Relaxed crystal structures

MnNi2Ga3 (P-3m1), relaxed in r2SCAN:
{"group": "P-3m1", "cell": {"a": 4.139, "c": 5.175}, "sites": [["Mn", "1b", 0, 0, 0.5], ["Ni", "2d", "1/3", "2/3", 0.2163], ["Ga", "1a", 0, 0, 0], ["Ga", "2d", "1/3", "2/3", 0.7084]]}

MnCo2Ga3 (P-3m1), relaxed in r2SCAN:
{"group": "P-3m1", "cell": {"a": 4.102, "c": 5.138}, "sites": [["Mn", "1b", 0, 0, 0.5], ["Co", "2d", "1/3", "2/3", 0.1883], ["Ga", "1a", 0, 0, 0], ["Ga", "2d", "1/3", "2/3", 0.6938]]}

Hf5MnGa3 (P63/mcm), relaxed in r2SCAN:
{"group": "P6_3/mcm", "cell": {"a": 8.205, "c": 5.666}, "sites": [["Hf", "4d", "1/3", "2/3", 0], ["Hf", "6g", 0.2572, 0, 0.25], ["Ga", "6g", 0.6106, 0, 0.25], ["Mn", "2b", 0, 0, 0]]}

Y5MnGa3 (P63/mcm), relaxed in r2SCAN:
{"group": "P6_3/mcm", "cell": {"a": 8.833, "c": 6.548}, "sites": [["Y", "4d", "1/3", "2/3", 0], ["Y", "6g", 0.2868, 0, 0.25], ["Ga", "6g", 0.6284, 0, 0.25], ["Mn", "2b", 0, 0, 0]]}

MnRu3Ga4 (Im-3m), relaxed in r2SCAN:
{"group": "Im-3m", "cell": {"a": 6.013}, "sites": [["Mn", "2a", 0, 0, 0], ["Ru", "6b", 0, 0.5, 0.5], ["Ga", "8c", 0.25, 0.25, 0.25]]}

MnRuGa2 (Fm-3m), relaxed in r2SCAN:
{"group": "Fm-3m", "cell": {"a": 6.042}, "sites": [["Mn", "4a", 0, 0, 0], ["Ru", "4b", 0.5, 0.5, 0.5], ["Ga", "8c", 0.25, 0.25, 0.25]]}

MnRuGa2 (I4/mmm), relaxed in r2SCAN:
{"group": "I4/mmm", "cell": {"a": 3.875, "c": 7.429}, "sites": [["Mn", "2a", 0, 0, 0], ["Ru", "2b", 0, 0, 0.5], ["Ga", "4d", 0, 0.5, 0.25]]}

MnRu2Ga3 (P-3m1), relaxed in r2SCAN:
{"group": "P-3m1", "cell": {"a": 4.245, "c": 5.241}, "sites": [["Mn", "1b", 0, 0, 0.5], ["Ru", "2d", "1/3", "2/3", 0.1844], ["Ga", "1a", 0, 0, 0], ["Ga", "2d", "1/3", "2/3", 0.682]]}

MnRh2Ga3 (P-3m1), relaxed in r2SCAN:
{"group": "P-3m1", "cell": {"a": 4.278, "c": 5.268}, "sites": [["Mn", "1b", 0, 0, 0.5], ["Rh", "2d", "1/3", "2/3", 0.179], ["Ga", "1a", 0, 0, 0], ["Ga", "2d", "1/3", "2/3", 0.6793]]}

MnRu3Ga4 (R-3m), relaxed in r2SCAN:
{"group": "R-3m", "cell": {"a": 4.239, "c": 20.987}, "sites": [["Mn", "3a", 0, 0, 0], ["Ru", "3b", 0, 0, 0.5], ["Ru", "6c", 0, 0, 0.2556], ["Ga", "6c", 0, 0, 0.1288], ["Ga", "6c", 0, 0, 0.3787]]}

MnRu2Ga3 (C2), relaxed in r2SCAN:
{"group": "C2", "cell": {"a": 4.7, "b": 8.02, "c": 5.029, "beta": 117.44}, "sites": [["Ru", "2a", 0, 0, 0], ["Mn", "2a", 0, 0.3322, 0], ["Ga", "2a", 0, 0.6708, 0], ["Ru", "2b", 0, 0.7459, 0.5], ["Ga", "2b", 0, 0.0738, 0.5], ["Ga", "2b", 0, 0.4138, 0.5]]}

MnRu2Ga3 (P4/mmm), relaxed in r2SCAN:
{"group": "P4/mmm", "cell": {"a": 3.103, "c": 8.592}, "sites": [["Mn", "1a", 0, 0, 0], ["Ru", "2g", 0, 0, 0.3237], ["Ga", "2h", 0.5, 0.5, 0.1732], ["Ga", "1d", 0.5, 0.5, 0.5]]}

MnRu2Ga3 (P4/nmm), relaxed in r2SCAN:
{"group": "P4/nmm", "origin": 1, "cell": {"a": 4.289, "c": 8.913}, "sites": [["Mn", "2c", 0, 0.5, 0.1672], ["Ru", "2c", 0, 0.5, 0.8388], ["Ru", "2c", 0, 0.5, 0.4903], ["Ga", "2a", 0, 0, 0], ["Ga", "4f", 0, 0, 0.3398]]}
